Relaxed point defects in NaGaSi2O6 (C2/c)

Each is one defect in a periodic cell, named by the atoms that it adds and removes. Nearby atoms may have rearranged, and its site needn't be the most stable one. Unless it was free, the lattice is the bulk crystal's, which may come from another functional.

O in place of one Ga atom (Ga7Na8O49Si16, charge +2, atomic moments summing to 2.6 μB), loosely relaxed in r2SCAN:
80
Lattice="-9.5657 0 0.0049 -1.6037 8.6965 5.0266 1.6037 8.6965 -5.0266" pbc="T T T"
O -2.328 7.982 -4.365
Si -0.765 7.863 -3.898
Ga -3.582 9.47 -3.773
Na 1.204 10.359 -3.775
O -0.229 6.409 -3.551
Si -6.398 7.864 -3.644
O -4.962 10.748 -3.444
O -4.835 7.982 -3.179
O -0.16 12.066 -3.052
O -2.605 12.932 -2.565
O -5.368 4.411 -2.457
O -7.339 8.59 -2.522
O -0.598 8.755 -2.517
O -7.89 4.987 -1.839
O -3.107 9.358 -1.84
O -7.944 13.781 -1.63
O -2.962 6.585 -1.529
O -7.666 10.977 -1.525
Na -9.073 6.959 -1.398
Si -1.547 9.477 -1.431
Na -4.372 2.583 -1.265
Ga 0.283 3.589 -1.302
Si -6.336 5.109 -1.346
Ga -4.394 7.805 -1.264
Si -6.362 13.818 -1.301
Si -2.405 5.123 -1.22
Si -7.161 9.511 -1.179
Na -4.399 11.286 -1.25
Ga -9.04 12.293 -1.22
Si -2.426 13.807 -1.173
O -0.981 10.971 -1.111
O -1.099 2.283 -0.996
O -5.839 6.581 -0.967
O -5.804 15.28 -0.988
O -0.817 5.09 -0.902
O -0.872 13.687 -0.681
O -5.619 9.334 -0.648
O -8.164 8.83 -0.055
O -3.392 13.103 -0.063
O -8.171 0.064 0.004
O -6.158 4.231 0.045
O -3.238 4.455 0.028
O -1.356 8.711 0.026
O -1.431 17.292 0.01
O -6.145 12.901 0.056
O -8.606 3.379 0.536
O -3.868 7.953 0.688
O -8.689 12.336 0.714
O -3.812 2.055 0.924
O -8.766 6.593 0.9
O -3.721 10.739 0.971
O -8.535 15.106 1.034
Si -2.338 8.101 1.139
Si -7.073 3.493 1.168
O -0.412 5.914 1.228
Si -7.121 12.231 1.187
Si -3.294 3.49 1.342
Na -5.184 6.072 1.254
Ga -5.186 9.553 1.256
Na -9.962 10.522 1.257
Si -3.245 12.229 1.319
Ga -0.402 13.857 1.251
Na -5.184 14.764 1.252
Si -8.033 8.091 1.37
O -6.648 10.741 1.542
O -1.568 6.622 1.628
O -6.5 7.955 1.82
O -1.677 12.333 1.794
O -4.219 12.904 2.45
O -7.119 4.454 2.484
O -9.016 8.697 2.486
O -2.21 8.828 2.569
O -4.753 9.335 3.159
O -4.53 6.581 3.477
O -9.388 10.966 3.613
Si -3.211 9.512 3.691
Ga -5.976 7.802 3.774
Na -1.279 6.953 3.909
Si -8.824 9.472 3.937
O -7.265 9.353 4.35

O in place of one Ga atom (Ga7Na8O49Si16, charge -2, atomic moments summing to 0.9 μB), loosely relaxed in r2SCAN:
80
Lattice="-9.5657 0 0.0049 -1.6037 8.6965 5.0266 1.6037 8.6965 -5.0266" pbc="T T T"
O -2.311 7.999 -4.352
Si -0.749 7.906 -3.856
Ga -3.571 9.533 -3.778
Na 1.19 10.501 -3.794
Si -6.401 7.895 -3.745
O -0.209 6.453 -3.519
O -4.959 10.775 -3.466
O -4.848 8.003 -3.225
O -7.334 8.647 -2.63
O -0.615 8.767 -2.46
O -2.601 12.896 -2.545
O -5.418 4.406 -2.425
O -5.457 13.073 -2.429
O -7.899 5.053 -1.826
O -3.105 9.35 -1.838
O -7.929 13.693 -1.56
O -3.03 6.557 -1.535
O -7.724 10.957 -1.507
Na -4.348 2.606 -1.252
Si -6.36 5.137 -1.303
Ga -4.399 7.856 -1.283
Si -1.558 9.436 -1.294
Na -4.312 11.324 -1.289
Ga 0.405 12.224 -1.312
Si -6.373 13.782 -1.272
Ga 0.347 3.583 -1.168
Si -2.407 5.116 -1.166
Na 0.287 6.887 -1.208
Si -7.184 9.504 -1.24
Si -2.418 13.826 -1.197
O -1.05 2.252 -1.026
O -5.835 6.614 -0.974
O -5.792 15.261 -0.989
O -0.855 5.045 -0.878
O -1.017 10.868 -0.865
O -5.644 9.415 -0.729
O -0.886 13.7 -0.665
O -3.353 4.36 -0.058
O -8.116 8.74 -0.116
O -1.434 8.462 0.04
O -3.38 13.171 -0.041
O -1.419 17.319 0.036
O -6.196 4.288 0.094
O -6.136 12.923 0.135
O -8.647 3.473 0.622
O -3.991 8.158 0.607
O -8.716 12.331 0.72
O -3.8 2.069 0.934
O -3.742 10.828 0.95
O -8.295 6.444 0.966
O -8.544 15.131 0.982
Si -7.171 3.52 1.189
Na -4.922 6.071 1.191
Si -2.482 7.851 1.171
Ga -5.156 9.601 1.23
Si -7.165 12.236 1.205
Si -3.205 3.507 1.35
Si -7.893 8.024 1.321
Na -0.527 10.454 1.312
Si -3.231 12.291 1.344
Ga -0.401 13.861 1.254
Na -5.174 14.77 1.263
O -9.594 6.177 1.475
O -2.369 6.353 1.569
O -6.64 10.757 1.553
O -6.37 8.035 1.819
O -1.678 12.384 1.83
O -1.737 3.429 1.925
O -8.899 8.644 2.41
O -4.244 12.935 2.446
O -2.215 8.804 2.514
O -4.717 9.373 3.178
O -9.345 10.951 3.438
O -4.566 6.59 3.484
Na -1.184 6.824 3.563
Si -3.158 9.487 3.667
Ga -5.975 7.823 3.77
Si -8.795 9.515 3.818
O -7.244 9.363 4.324
O -9.74 8.749 4.91

O in place of one Ga atom (Ga7Na8O49Si16, charge -4, atomic moments summing to 0.9 μB), loosely relaxed in r2SCAN:
80
Lattice="-9.5657 0 0.0049 -1.6037 8.6965 5.0266 1.6037 8.6965 -5.0266" pbc="T T T"
O 0.16 8.627 -4.957
O -2.332 8.01 -4.336
Si -6.389 7.893 -3.776
Si -0.775 7.899 -3.833
Ga -3.603 9.564 -3.793
Na 1.192 10.508 -3.78
O -0.239 6.444 -3.501
O -4.985 10.773 -3.382
O -4.832 8.041 -3.26
O -7.32 8.641 -2.659
O -2.616 12.931 -2.545
O -5.571 4.422 -2.351
O -0.636 8.774 -2.442
O -5.466 13.074 -2.393
O -7.965 5.047 -1.843
O -3.116 9.393 -1.834
O -7.947 13.618 -1.553
O -2.88 6.63 -1.53
O -7.787 10.89 -1.511
Ga -4.329 7.908 -1.295
Si -1.57 9.459 -1.283
Ga 0.4 12.209 -1.294
Na -4.496 2.694 -1.204
Ga 0.36 3.552 -1.172
Si -2.4 5.136 -1.156
O -5.553 6.57 -1.158
Si -7.238 9.438 -1.219
Na -4.401 11.317 -1.229
Si -6.414 13.771 -1.246
Si -2.437 13.838 -1.181
Si -6.502 5.28 -1.1
O -1.065 2.239 -1
Na 0.199 6.824 -1.02
O -1.044 10.894 -0.861
O -5.83 15.246 -0.933
O -0.871 4.963 -0.829
O -5.687 9.405 -0.71
O -0.906 13.72 -0.656
O -3.372 4.402 -0.056
O -8.164 8.676 -0.132
O -3.399 13.143 -0.044
O -6.142 4.137 0.078
O -1.481 8.523 0.063
O -6.182 12.94 0.188
O -7.32 6.28 0.288
O -8.637 3.464 0.636
O -4.008 8.183 0.617
O -8.754 12.327 0.725
O -3.829 2.104 0.938
O -3.831 10.825 0.983
O -8.546 15.133 0.957
Si -7.166 3.52 1.216
Na -5.008 6.128 1.209
Si -7.917 7.649 1.188
Si -2.506 7.865 1.184
Si -3.226 3.544 1.346
Ga -5.271 9.568 1.269
Na -9.973 10.401 1.286
Si -7.219 12.281 1.296
Ga -9.965 13.864 1.275
Na -5.247 14.778 1.317
O -9.141 6.597 1.365
Si -3.271 12.274 1.355
O -2.385 6.367 1.561
O -6.659 10.807 1.611
O -1.716 12.347 1.822
O -1.765 3.431 1.932
O -6.419 8.022 1.873
O -8.79 8.689 2.341
O -4.266 12.974 2.448
O -2.241 8.793 2.544
O -4.742 9.378 3.21
Na -10.585 6.789 3.355
O -9.394 10.924 3.44
O -4.605 6.597 3.526
Si -8.789 9.482 3.737
Si -3.185 9.479 3.691
Ga -6.042 7.836 3.762
O -7.256 9.391 4.346
O -9.724 8.72 4.865

O in place of one Si atom (Ga8Na8O49Si15, charge +2, atomic moments summing to 1.7 μB), loosely relaxed in r2SCAN:
80
Lattice="-9.5657 0 0.0049 -1.6037 8.6965 5.0266 1.6037 8.6965 -5.0266" pbc="T T T"
O -2.333 8.006 -4.34
Si -0.775 7.9 -3.849
Ga -3.562 9.539 -3.758
Si -6.36 7.817 -3.735
Na -8.359 10.344 -3.713
O -0.25 6.438 -3.473
O -4.991 10.796 -3.503
O -4.848 7.999 -3.177
O -7.54 8.243 -2.668
O -5.414 4.418 -2.507
O -0.624 8.808 -2.491
O -2.558 12.96 -2.543
O -7.896 5.032 -1.85
O -3.12 9.373 -1.83
O -7.903 13.66 -1.845
O -2.893 6.584 -1.559
O -7.159 10.84 -1.544
Si -6.334 5.131 -1.358
Na -9.067 7.018 -1.268
Ga -4.32 7.758 -1.294
Si -1.554 9.498 -1.347
Na -4.274 11.385 -1.307
Si -6.339 13.837 -1.347
Na -4.4 2.627 -1.248
Ga -9.165 3.5 -1.245
Si -2.39 5.118 -1.179
O -6.865 9.633 -1.175
Ga 0.222 12.387 -1.241
Si -2.471 13.879 -1.181
O -1.014 2.236 -0.964
O -5.791 6.593 -0.999
O -0.992 10.961 -0.998
O -5.852 15.319 -1.001
O -5.543 9.521 -0.766
O -0.833 5.015 -0.682
O -0.91 13.807 -0.663
O -8.149 0.112 0.008
O -6.191 4.252 0.023
O -3.345 4.444 -0.035
O -1.421 8.616 0.038
O -6.182 12.955 0.028
O -3.375 13.162 -0.028
O -1.428 17.267 0.027
O -8.446 8.888 0.164
O -3.948 8.042 0.631
O -8.693 12.323 0.584
O -8.702 3.646 0.691
O -8.511 15.061 0.894
O -3.752 2.097 0.99
O -8.543 6.445 0.992
O -3.754 10.787 0.959
Si -7.146 12.241 1.136
Si -7.135 3.562 1.164
Ga -0.412 5.172 1.23
Na -5.226 6.105 1.25
Si -2.385 7.903 1.156
Na -5.127 14.751 1.231
Si -3.224 3.56 1.339
Ga -5.167 9.556 1.325
Na -0.404 10.44 1.262
Si -3.22 12.246 1.335
Ga -0.446 13.89 1.289
O -1.848 6.436 1.514
Si -8.046 7.892 1.452
O -6.629 10.763 1.48
O -6.473 8.056 1.817
O -1.657 12.352 1.826
O -1.659 3.646 1.857
O -6.989 4.47 2.531
O -2.255 8.784 2.537
O -4.163 12.916 2.484
O -9.005 8.511 2.61
O -4.739 9.399 3.21
O -4.604 6.631 3.465
O -9.33 10.951 3.49
Na -1.207 6.992 3.733
Si -3.175 9.479 3.696
Ga -6.007 7.877 3.795
Si -8.807 9.502 3.903
O -7.246 9.387 4.367

O in place of one Si atom (Ga8Na8O49Si15, charge -2), loosely relaxed in r2SCAN:
80
Lattice="-9.5657 0 0.0049 -1.6037 8.6965 5.0266 1.6037 8.6965 -5.0266" pbc="T T T"
O 0.138 8.635 -4.977
O -2.322 7.975 -4.343
Si -0.755 7.883 -3.836
Na -8.196 10.222 -3.761
Si -6.481 7.836 -3.666
Ga -3.599 9.493 -3.746
O -0.225 6.4 -3.571
O -5.003 10.783 -3.508
O -4.892 8.002 -3.175
O -7.596 8.308 -2.71
O -5.374 4.482 -2.515
O -0.672 8.717 -2.439
O -7.869 5.016 -1.864
O -3.114 9.418 -1.876
O -7.874 13.725 -1.871
O -7.775 10.998 -1.717
O -2.991 6.643 -1.5
Si -6.322 5.131 -1.353
Ga -9.145 3.493 -1.286
Na -8.825 7.186 -1.29
Si -1.579 9.486 -1.336
Ga 0.357 12.259 -1.268
Si -6.33 13.815 -1.347
Na -4.415 2.601 -1.207
Si -2.385 5.204 -1.2
Ga -4.504 7.923 -1.217
Na -4.401 11.272 -1.241
Si -2.4 13.833 -1.212
O -1.023 2.258 -1.006
O -1.024 10.959 -1.026
O -5.824 6.57 -0.932
O -5.76 15.243 -0.947
O -7.322 10.105 -0.826
O -0.823 5.07 -0.71
O -0.837 13.743 -0.72
O -5.407 9.433 -0.58
O -3.308 4.404 -0.101
O -3.316 13.065 -0.101
O -8.175 0.106 0.001
O -6.174 4.202 0.003
O -6.187 12.862 -0.006
O -1.553 8.674 0.077
O -8.54 8.928 0.187
O -8.682 3.652 0.641
O -8.679 12.305 0.653
O -3.964 7.892 0.781
O -8.377 15.006 0.818
O -3.75 2.09 0.966
O -8.457 6.425 0.985
Si -7.132 3.533 1.15
O -3.695 10.792 1.091
Ga -9.918 5.22 1.209
Si -2.408 7.879 1.2
Na -0.394 10.4 1.232
Si -7.129 12.211 1.172
Ga -9.9 13.937 1.235
Si -3.18 3.542 1.294
Na -5.31 6.113 1.291
Ga -5.215 9.551 1.251
Si -3.172 12.266 1.333
Na -5.302 14.801 1.31
Si -8.075 7.955 1.364
O -1.78 6.444 1.523
O -6.556 10.829 1.691
O -1.629 3.662 1.804
O -1.611 12.369 1.814
O -6.508 8.047 1.871
O -4.127 4.291 2.408
O -4.108 13.064 2.411
O -6.984 4.43 2.527
O -8.999 8.418 2.647
O -2.238 8.741 2.598
O -4.746 9.378 3.209
O -4.559 6.59 3.492
O -9.324 10.906 3.466
Na -10.682 6.975 3.727
Si -3.188 9.494 3.691
Ga -5.992 7.861 3.774
Si -8.823 9.443 3.899
O -7.255 9.361 4.381

O in place of one Si atom (Ga8Na8O49Si15, charge -4), loosely relaxed in r2SCAN:
80
Lattice="-9.5657 0 0.0049 -1.6037 8.6965 5.0266 1.6037 8.6965 -5.0266" pbc="T T T"
O 0.137 8.667 -4.902
O -2.326 7.992 -4.313
Si -0.768 7.873 -3.796
Ga -3.605 9.52 -3.726
O -0.214 6.394 -3.56
Si -6.475 7.899 -3.614
Na -8.204 10.295 -3.551
O -5.014 10.787 -3.466
O -4.869 8.002 -3.183
O -7.538 8.42 -2.622
O -0.689 8.669 -2.378
O -7.882 4.96 -1.878
O -3.116 9.471 -1.888
O -7.875 13.92 -1.887
O -7.598 11.447 -1.719
Si -6.292 4.973 -1.459
O -2.921 6.654 -1.534
Si -6.328 13.864 -1.363
Na -4.39 2.592 -1.254
Ga 0.415 3.458 -1.322
Si -2.343 5.195 -1.255
Na -8.682 7.209 -1.272
Si -1.597 9.526 -1.331
Ga 0.366 12.314 -1.316
Ga -4.449 7.802 -1.199
Na -4.877 11.115 -1.181
Si -2.421 13.813 -1.244
O -0.998 10.989 -1.11
O -1.053 2.264 -1.002
O -5.719 6.381 -1.031
O -5.724 15.271 -0.926
O -0.861 13.779 -0.761
O -0.798 5.052 -0.746
O -5.445 9.122 -0.571
O -7.19 10.877 -0.432
O -3.291 4.406 -0.175
O -3.309 12.953 -0.182
O -6.179 4.088 -0.052
O -6.16 13.026 0.029
O -8.19 0.183 0.057
O -1.653 8.815 0.128
O -8.58 8.812 0.251
O -8.683 3.625 0.619
O -8.761 12.414 0.616
O -3.743 2.122 0.944
O -3.932 7.739 0.886
Si -7.151 11.989 0.91
O -8.44 15.099 0.864
O -8.34 6.327 0.979
Na -9.819 10.411 1.131
O -3.757 10.741 1.094
Si -7.14 3.526 1.151
Si -3.171 3.579 1.243
Ga -9.859 5.232 1.189
Si -2.386 7.895 1.239
Ga -5.276 9.422 1.201
Ga -9.888 13.912 1.219
Na -5.437 6.08 1.258
Si -3.195 12.204 1.28
Na -5.434 14.75 1.324
Si -8.094 7.89 1.391
O -1.663 6.496 1.465
O -1.625 3.721 1.745
O -6.518 10.744 1.746
O -1.64 12.319 1.78
O -6.518 7.996 1.92
O -4.114 4.367 2.323
O -4.083 13.08 2.35
O -7.038 13 2.39
O -6.979 4.476 2.492
O -8.986 8.302 2.741
O -2.233 8.709 2.67
O -4.74 9.336 3.241
O -9.365 10.845 3.397
O -4.585 6.577 3.544
Si -3.2 9.484 3.734
Na -10.689 7.005 3.767
Ga -5.992 7.861 3.796
Si -8.831 9.42 3.907
O -7.265 9.388 4.407

O in place of one Si atom (Ga8Na8O49Si15, charge +1, atomic moments summing to 0.8 μB), loosely relaxed in r2SCAN:
80
Lattice="-9.5657 0 0.0049 -1.6037 8.6965 5.0266 1.6037 8.6965 -5.0266" pbc="T T T"
O -2.337 8.005 -4.341
Si -0.779 7.899 -3.843
Ga -3.567 9.545 -3.758
Si -6.377 7.83 -3.728
Na -8.34 10.34 -3.724
O -0.259 6.435 -3.475
O -4.99 10.793 -3.497
O -4.855 7.999 -3.178
O -7.533 8.288 -2.651
O -2.548 12.963 -2.556
O -5.41 4.439 -2.508
O -0.63 8.803 -2.484
O -7.896 5.031 -1.849
O -3.118 9.374 -1.827
O -7.9 13.649 -1.843
O -2.904 6.581 -1.554
O -7.176 10.857 -1.521
Si -6.338 5.137 -1.356
Ga -9.159 3.483 -1.251
Na -9.036 7.037 -1.264
Ga -4.333 7.769 -1.29
Si -1.553 9.499 -1.341
Na -4.296 11.374 -1.305
Si -6.336 13.828 -1.35
Na -4.411 2.625 -1.245
Si -2.384 5.118 -1.183
O -6.889 9.639 -1.154
Ga 0.235 12.377 -1.242
Si -2.465 13.876 -1.19
O -1.018 2.238 -0.969
O -5.795 6.595 -0.989
O -0.992 10.962 -0.996
O -5.839 15.304 -0.998
O -5.546 9.516 -0.75
O -0.83 5.011 -0.687
O -0.905 13.806 -0.672
O -8.155 0.13 0.013
O -6.192 4.246 0.019
O -3.337 4.431 -0.046
O -1.43 8.624 0.049
O -6.176 12.953 0.031
O -3.368 13.15 -0.041
O -1.436 17.271 0.034
O -8.474 8.879 0.142
O -3.951 8.034 0.638
O -8.687 12.331 0.59
O -8.699 3.637 0.689
O -8.519 15.078 0.886
O -3.748 2.092 0.985
O -8.528 6.422 1.012
O -3.749 10.784 0.959
Si -7.14 12.243 1.143
Si -7.134 3.551 1.162
Ga -0.396 5.178 1.223
Si -2.388 7.899 1.163
Na -5.133 14.752 1.233
Si -3.214 3.55 1.332
Na -5.246 6.105 1.253
Ga -5.183 9.565 1.319
Na -9.938 10.439 1.265
Si -3.211 12.241 1.329
Ga -0.438 13.907 1.287
Si -8.064 7.89 1.432
O -1.843 6.433 1.508
O -6.617 10.785 1.518
O -6.487 8.06 1.811
O -1.649 12.354 1.816
O -1.652 3.64 1.855
O -6.983 4.463 2.531
O -2.262 8.772 2.547
O -4.155 12.925 2.472
O -9.012 8.496 2.608
O -4.741 9.398 3.208
O -4.61 6.624 3.462
O -9.322 10.95 3.477
Na -10.748 6.995 3.728
Si -3.176 9.483 3.7
Ga -6.013 7.879 3.786
Si -8.815 9.497 3.892
O -7.252 9.382 4.365

O in place of one Si atom (Ga8Na8O49Si15, charge -1, atomic moments summing to 0.9 μB), loosely relaxed in r2SCAN:
80
Lattice="-9.5657 0 0.0049 -1.6037 8.6965 5.0266 1.6037 8.6965 -5.0266" pbc="T T T"
O 0.132 8.625 -4.972
O -2.34 7.983 -4.34
Si -0.77 7.877 -3.839
Ga -3.599 9.513 -3.755
Si -6.495 7.822 -3.683
Na -8.218 10.277 -3.681
O -0.252 6.395 -3.558
O -4.981 10.807 -3.509
O -4.916 8.012 -3.162
O -7.642 8.269 -2.727
O -5.395 4.488 -2.489
O -0.693 8.719 -2.446
O -7.892 5.029 -1.862
O -3.15 9.399 -1.833
O -7.878 13.649 -1.847
O -2.984 6.603 -1.507
O -7.266 11.038 -1.531
Ga -9.149 3.485 -1.279
Si -6.347 5.162 -1.345
Na -8.897 7.159 -1.253
Ga -4.437 7.855 -1.275
Si -1.582 9.476 -1.33
Na -4.318 11.363 -1.293
Ga 0.368 12.247 -1.252
Si -6.322 13.821 -1.338
Na -4.451 2.614 -1.206
Si -2.385 5.159 -1.191
Si -2.4 13.851 -1.207
O -6.999 9.759 -1.14
O -1.025 2.253 -0.996
O -0.984 10.936 -1.031
O -5.788 15.272 -0.969
O -5.836 6.614 -0.942
O -0.827 5.05 -0.7
O -5.572 9.59 -0.684
O -0.842 13.741 -0.713
O -3.304 4.382 -0.078
O -3.32 13.096 -0.087
O -8.188 0.126 0.021
O -6.191 4.252 0.02
O -1.544 8.653 0.071
O -6.16 12.956 0.054
O -8.499 8.903 0.21
O -8.679 12.315 0.631
O -8.689 3.646 0.66
O -4.009 8.018 0.675
O -8.401 15.006 0.815
O -3.748 2.074 0.994
O -3.758 10.791 1.013
O -8.478 6.396 1.051
Si -7.136 3.555 1.163
Ga -9.938 5.206 1.219
Si -2.444 7.891 1.177
Na -9.899 10.379 1.237
Si -7.132 12.266 1.172
Ga -9.933 13.927 1.24
Si -3.178 3.525 1.319
Na -5.306 6.119 1.287
Ga -5.253 9.571 1.301
Si -3.191 12.249 1.322
Na -5.247 14.805 1.279
Si -8.098 7.938 1.388
O -1.86 6.431 1.499
O -6.598 10.842 1.621
O -1.616 3.62 1.832
O -1.629 12.344 1.806
O -6.506 8.065 1.864
O -4.122 4.278 2.429
O -4.122 13.011 2.43
O -6.969 4.45 2.54
O -2.293 8.736 2.578
O -9.02 8.421 2.669
O -4.761 9.403 3.218
O -4.564 6.604 3.474
O -9.323 10.919 3.475
Na -10.695 6.97 3.713
Si -3.199 9.495 3.705
Ga -6.006 7.865 3.778
Si -8.835 9.456 3.909
O -7.265 9.369 4.385

O in place of one Si atom (Ga8Na8O49Si15, charge -3, atomic moments summing to 0.9 μB), loosely relaxed in r2SCAN:
80
Lattice="-9.5657 0 0.0049 -1.6037 8.6965 5.0266 1.6037 8.6965 -5.0266" pbc="T T T"
O 0.157 8.618 -4.957
O -2.312 7.986 -4.327
Si -0.752 7.883 -3.816
Ga -3.606 9.499 -3.736
Na -8.229 10.268 -3.678
Si -6.474 7.889 -3.629
O -0.214 6.406 -3.53
O -5.02 10.78 -3.472
O -4.868 7.993 -3.199
O -7.531 8.426 -2.638
O -0.654 8.739 -2.429
O -7.887 4.985 -1.855
O -3.101 9.437 -1.898
O -7.865 13.812 -1.884
O -7.822 11.214 -1.694
O -2.942 6.639 -1.542
Si -6.306 5.011 -1.424
Si -6.326 13.852 -1.354
Na -4.376 2.588 -1.264
Ga 0.409 3.478 -1.303
Na -8.73 7.258 -1.273
Si -1.589 9.502 -1.336
Ga 0.252 12.327 -1.297
Si -2.365 5.188 -1.23
Ga -4.462 7.818 -1.217
Na -4.609 11.135 -1.187
Si -2.447 13.822 -1.229
O -1.031 2.249 -0.985
O -5.747 6.427 -1.017
O -1.068 10.982 -1.03
O -5.746 15.26 -0.917
O -0.816 5.045 -0.723
O -0.883 13.788 -0.74
O -5.4 9.202 -0.574
O -7.226 10.813 -0.565
O -3.316 4.421 -0.137
O -3.336 13.01 -0.132
O -8.179 0.142 0.022
O -6.177 4.127 -0.026
O -6.183 12.928 -0.003
O -1.567 8.686 0.078
O -8.437 8.979 0.222
O -8.685 3.645 0.644
O -8.763 12.377 0.634
O -3.764 2.111 0.935
O -8.406 6.43 0.945
O -3.917 7.747 0.873
O -8.426 15.072 0.865
Si -7.174 12.045 1.001
O -3.705 10.743 1.082
Si -7.133 3.525 1.152
Ga -9.862 5.237 1.195
Si -2.371 7.863 1.227
Ga -5.22 9.428 1.207
Na -9.935 10.39 1.198
Si -3.198 3.563 1.259
Na -5.38 6.087 1.261
Si -3.19 12.219 1.308
Ga -9.896 13.927 1.254
Na -5.392 14.746 1.326
Si -8.063 7.97 1.361
O -1.685 6.457 1.532
O -6.495 10.767 1.686
O -1.654 3.688 1.776
O -1.637 12.347 1.804
O -6.5 8.005 1.912
O -4.141 4.323 2.367
O -7.045 13.026 2.421
O -4.109 13.04 2.391
O -6.99 4.457 2.508
O -2.199 8.743 2.621
O -8.983 8.376 2.68
O -4.723 9.345 3.217
O -9.343 10.886 3.439
O -4.597 6.58 3.518
Si -3.176 9.476 3.704
Na -10.662 6.991 3.756
Ga -5.99 7.868 3.793
Si -8.825 9.437 3.899
O -7.257 9.382 4.39

Na in place of one O atom (Ga8Na9O47Si16, charge +1), loosely relaxed in r2SCAN:
80
Lattice="-9.5657 0 0.0049 -1.6037 8.6965 5.0266 1.6037 8.6965 -5.0266" pbc="T T T"
O -2.351 7.937 -4.387
Si -0.797 7.873 -3.873
Ga -3.632 9.471 -3.795
Si -6.44 7.872 -3.688
Na 1.113 10.355 -3.736
O -5.117 10.654 -3.595
O -0.264 6.42 -3.495
O -4.881 7.931 -3.178
O -5.423 4.463 -2.464
O -7.378 8.571 -2.543
O -0.65 8.777 -2.505
O -5.646 12.901 -2.528
O -3.16 9.347 -1.866
O -7.913 5.053 -1.807
O -8.007 13.775 -1.843
O -7.783 10.957 -1.573
O -2.991 6.564 -1.393
Si -1.598 9.51 -1.391
Si -6.434 13.758 -1.376
Si -6.36 5.121 -1.296
Na 0.397 6.964 -1.296
Ga -4.425 7.872 -1.254
Na -4.422 11.287 -1.33
Ga 0.361 12.212 -1.265
Na -4.503 2.569 -1.237
Si -2.388 5.099 -1.189
Si -7.24 9.505 -1.192
Si -2.442 13.811 -1.239
O -5.765 15.19 -1.163
Ga -9.107 3.481 -1.111
O -1.099 10.992 -1.076
O -1.055 2.284 -0.891
O -5.765 6.536 -0.803
O -5.688 9.393 -0.692
O -0.901 13.737 -0.707
O -0.842 5.041 -0.61
O -3.316 4.28 -0.102
O -8.215 8.825 -0.063
O -3.379 13.135 -0.091
O -1.405 8.684 0.023
O -6.269 12.962 0.041
O -1.458 17.258 0.003
O -6.269 4.195 0.066
O -3.922 8.161 0.667
O -8.752 12.358 0.672
Na -4.125 6.029 0.941
O -3.748 1.984 0.986
Si -7.395 3.37 1.018
O -8.55 6.461 0.984
O -3.774 10.826 0.966
O -8.58 15.112 0.982
Si -2.37 8.074 1.171
Ga -5.216 9.605 1.248
Si -7.201 12.266 1.189
Na -5.224 14.747 1.231
Si -3.196 3.435 1.314
Ga -0.53 5.341 1.299
Si -8.07 7.971 1.322
Na -0.434 10.485 1.259
Si -3.203 12.273 1.31
Ga -0.441 13.866 1.271
O -1.944 6.56 1.533
O -6.663 10.809 1.543
Na -6.3 5.925 1.571
O -1.644 3.669 1.8
O -6.509 8.098 1.81
O -1.667 12.362 1.868
O -4.162 4.226 2.39
O -4.147 13.013 2.422
O -9.039 8.587 2.465
O -2.211 8.92 2.555
O -4.748 9.4 3.188
O -4.618 6.542 3.31
O -9.308 10.926 3.467
Ga -5.989 7.849 3.733
Si -3.2 9.54 3.705
Na -1.326 6.997 3.816
Si -8.837 9.451 3.853
O -7.277 9.292 4.33
O -9.792 8.747 4.978

Na in place of one O atom (Ga8Na9O47Si16, charge +3), loosely relaxed in r2SCAN:
80
Lattice="-9.5657 0 0.0049 -1.6037 8.6965 5.0266 1.6037 8.6965 -5.0266" pbc="T T T"
O -2.251 7.981 -4.402
Si -0.68 7.872 -3.883
Si -6.348 7.824 -3.805
Ga -3.482 9.379 -3.769
Na 0.89 10.433 -3.761
O -0.195 6.424 -3.482
O -4.792 7.953 -3.252
O -5.399 10.71 -3.191
O -7.213 8.775 -2.779
O -0.542 8.802 -2.533
O -2.64 12.908 -2.455
O -5.443 4.337 -2.338
O -5.47 13.069 -2.339
Si -6.469 10.02 -2.032
O -3.057 9.328 -1.866
O -8.02 13.727 -1.81
O -7.923 5.014 -1.745
O -7.613 11.017 -1.573
O -2.953 6.592 -1.518
Si -1.502 9.418 -1.362
Na -4.309 2.614 -1.27
Ga -4.403 7.775 -1.26
Na -3.973 11.36 -1.27
Si -6.485 13.809 -1.315
Ga 0.375 3.544 -1.197
Si -6.375 5.082 -1.224
Na -9.173 6.891 -1.211
Ga 0.357 12.219 -1.24
Si -2.472 5.124 -1.121
Si -2.445 13.851 -1.111
O -1.016 2.263 -0.972
O -5.816 6.546 -0.911
O -0.907 10.834 -0.905
O -5.559 9.426 -0.825
O -0.915 5.027 -0.631
O -0.9 13.667 -0.619
O -3.446 4.471 0.026
O -1.313 8.496 -0.003
O -3.429 13.243 0.047
O -1.385 17.257 -0.037
O -6.268 4.169 0.182
O -6.276 13.251 0.18
Na -8.162 9.719 0.265
O -3.898 8.077 0.636
O -8.698 12.273 0.703
O -8.823 3.677 0.758
O -3.88 2.111 1.014
O -8.581 6.465 1.034
O -3.644 10.823 0.951
O -8.533 15.064 1.023
Si -2.343 7.89 1.134
Ga -5.096 9.609 1.149
Na -5.026 6.092 1.24
Si -7.145 12.315 1.233
Si -7.3 3.578 1.28
Ga -0.516 5.181 1.274
Ga -9.964 13.839 1.323
Na -5.011 14.784 1.306
Si -3.316 3.562 1.388
Na -0.843 10.457 1.448
O -6.527 10.842 1.398
Si -3.243 12.307 1.395
O -1.923 6.417 1.568
O -6.387 8.005 1.827
O -1.76 3.647 1.881
O -1.695 12.434 1.901
Si -7.893 7.433 2.081
O -8.815 8.761 2.351
O -2.161 8.823 2.488
O -4.233 12.9 2.547
O -4.653 9.445 3.124
O -4.535 6.616 3.487
O -7.631 6.706 3.598
Si -3.094 9.507 3.642
O -9.363 10.97 3.59
Ga -5.761 8.015 3.725
Na -1.427 6.926 3.827
Si -8.769 9.524 3.827
O -7.215 9.41 4.384
O -9.661 8.592 4.811
